Relaxed point defects in Cd3O2S (Cc)

Each is one defect in a periodic cell, named by the atoms that it adds and removes. Nearby atoms may have rearranged, and its site needn't be the most stable one. Unless it was free, the lattice is the bulk crystal's, which may come from another functional.

O in place of one Cd atom (Cd23O17S8, charge +2), loosely relaxed in r2SCAN:
48
Lattice="-5.3232 5.6864 6.101 -5.3232 -5.6864 6.101 7.661 5.6864 6.1141" pbc="T T T"
Cd -1.079 -0.857 3.002
Cd -0.664 2.384 3.15
O 1.3 2.922 3.931
O -1.979 0.898 3.985
O -4.748 -4.807 6.131
Cd -2.293 0.649 6.146
Cd -4.946 3.121 6.086
Cd 4.888 4.629 6.142
Cd 1.724 3.142 6.179
Cd -5.195 -1.354 6.427
Cd -1.338 3.666 6.576
S 0.163 1.181 6.797
O 3.743 2.856 6.812
O -3.078 -1.191 7.012
O -3.027 2.54 7.044
O 0.397 4.742 7.012
Cd 3.815 2.724 9.04
Cd -3.118 -0.93 9.205
Cd 0.515 8.317 9.173
Cd -6.023 1.334 9.329
Cd -2.754 2.499 9.303
Cd 0.206 4.79 9.259
Cd 0.543 1.286 9.399
Cd 3.615 6.812 9.367
O 2.635 1.011 9.469
Cd -2.798 6.879 9.702
S -0.681 -0.927 9.764
S -3.954 4.697 9.795
O -4.044 0.874 10.038
O -0.731 2.948 10.025
O -0.701 6.662 9.967
O 2.567 8.621 9.988
O -7.208 2.985 10.061
S 2.562 4.637 10.081
S -7.725 -0.338 10.865
Cd -4.149 0.921 12.24
Cd -6.979 3.184 12.203
Cd -0.636 3.068 12.264
Cd -0.829 6.582 12.255
S -8.598 0.717 12.351
Cd -3.987 4.625 12.35
O -1.889 4.788 12.92
S -1.77 0.958 12.987
O -5.042 2.773 13.03
S 1.541 6.7 13.026
O 1.524 10.335 13.101
O 0.961 3.404 13.696
Cd -2.079 4.729 15.103

O in place of one Cd atom (Cd23O17S8, charge +1, atomic moments summing to 0.7 μB), loosely relaxed in r2SCAN:
48
Lattice="-5.3232 5.6864 6.101 -5.3232 -5.6864 6.101 7.661 5.6864 6.1141" pbc="T T T"
Cd -1.084 -0.849 2.995
Cd -0.684 2.382 3.16
O -2.009 0.903 3.997
O 1.273 2.943 3.952
Cd -4.993 3.188 6.107
Cd -2.355 0.653 6.152
Cd 1.689 3.133 6.213
Cd 4.828 4.62 6.173
O -4.323 -4.596 6.319
Cd -5.184 -1.431 6.402
Cd -1.363 3.643 6.486
S 0.106 1.185 6.805
O 3.704 2.816 6.815
O -3.078 -1.206 7.016
O -3.064 2.555 7.044
O 0.353 4.75 7.005
Cd 3.812 2.665 9.057
Cd -3.144 -0.912 9.205
Cd 0.175 4.791 9.245
Cd 0.514 8.335 9.178
Cd -6.058 1.307 9.253
Cd -2.78 2.536 9.286
Cd 0.525 1.278 9.417
Cd 3.585 6.802 9.38
O 2.6 0.988 9.491
Cd -2.812 6.913 9.705
S -0.714 -0.935 9.781
S -3.959 4.731 9.829
O -4.061 0.904 10.017
O -0.754 2.949 10.028
O -7.203 2.98 10.043
S 2.543 4.605 10.046
O -0.715 6.673 9.95
O 2.557 8.622 9.996
S -7.595 -0.408 10.707
Cd -4.198 0.928 12.215
Cd -6.978 3.173 12.184
Cd -0.664 3.054 12.267
Cd -0.804 6.572 12.253
S -8.215 0.652 12.402
Cd -3.988 4.659 12.381
O -1.886 4.789 12.926
S -1.831 0.959 12.998
O -5.033 2.8 13.038
S 1.585 6.655 12.952
O 1.439 10.343 13.117
O 0.956 3.353 13.673
Cd -2.053 4.736 15.128
